Relaxed crystal structures

NaCrSi2O6 (C2/c), relaxed in HSE06:
{"group": "C2/c", "cell": {"a": 9.604, "b": 8.72, "c": 5.288, "beta": 107.86}, "sites": [["Na", "4e", 0, 0.2018, 0.25], ["Cr", "4e", 0, 0.5927, 0.25], ["Si", "8f", 0.2077, 0.0914, 0.7658], ["O", "8f", 0.1136, 0.4211, 0.1362], ["O", "8f", 0.1389, 0.2582, 0.6983], ["O", "8f", 0.1477, 0.0076, 0.9887]]}

Cs2CoSiO4 (Cmc21), relaxed in HSE06:
{"group": "Cmc2_1", "cell": {"a": 5.832, "b": 12.725, "c": 8.156}, "sites": [["Cs", "4a", 0, 0.0782, 0], ["Cs", "4a", 0, 0.4079, 0.858], ["Co", "4a", 0, 0.2074, 0.58], ["Si", "4a", 0, 0.3013, 0.2943], ["O", "4a", 0, 0.1745, 0.3366], ["O", "4a", 0, 0.3533, 0.4799], ["O", "8b", 0.2278, 0.3385, 0.1937]]}

CaNiSi2O6 (C2/c), relaxed in HSE06:
{"group": "C2/c", "cell": {"a": 9.784, "b": 8.919, "c": 5.253, "beta": 106.31}, "sites": [["Ca", "4e", 0, 0.2043, 0.25], ["Ni", "4e", 0, 0.5914, 0.25], ["Si", "8f", 0.213, 0.0926, 0.7711], ["O", "8f", 0.116, 0.4134, 0.1425], ["O", "8f", 0.1391, 0.2499, 0.6815], ["O", "8f", 0.1494, 0.0166, 0.0032]]}

LiCrSi2O6 (C2/c), relaxed in HSE06:
{"group": "C2/c", "cell": {"a": 9.592, "b": 8.604, "c": 5.284, "beta": 110.51}, "sites": [["Li", "4e", 0, 0.2437, 0.25], ["Cr", "4e", 0, 0.592, 0.25], ["Si", "8f", 0.2013, 0.0915, 0.7359], ["O", "8f", 0.1156, 0.415, 0.1471], ["O", "8f", 0.1301, 0.2608, 0.6726], ["O", "8f", 0.1436, 0.0009, 0.4479]]}

Li2VSiO5 (P4/nmm), relaxed in HSE06:
{"group": "P4/nmm", "origin": 2, "cell": {"a": 6.328, "c": 4.472}, "sites": [["Li", "4d", 0, 0, 0], ["V", "2c", 0.25, 0.25, 0.4164], ["Si", "2b", 0.75, 0.25, 0.5], ["O", "2c", 0.25, 0.25, 0.7788], ["O", "8i", 0.25, 0.5432, 0.2828]]}

Li2FeSiO4 (Pmn21), relaxed in HSE06:
{"group": "Pmn2_1", "cell": {"a": 6.258, "b": 5.323, "c": 4.94}, "sites": [["Li", "4b", 0.2503, 0.1683, 0], ["Fe", "2a", 0, 0.3253, 0.4945], ["Si", "2a", 0, 0.669, 0.0083], ["O", "2a", 0, 0.3749, 0.909], ["O", "2a", 0, 0.6777, 0.3386], ["O", "4b", 0.2146, 0.8134, 0.8988]]}
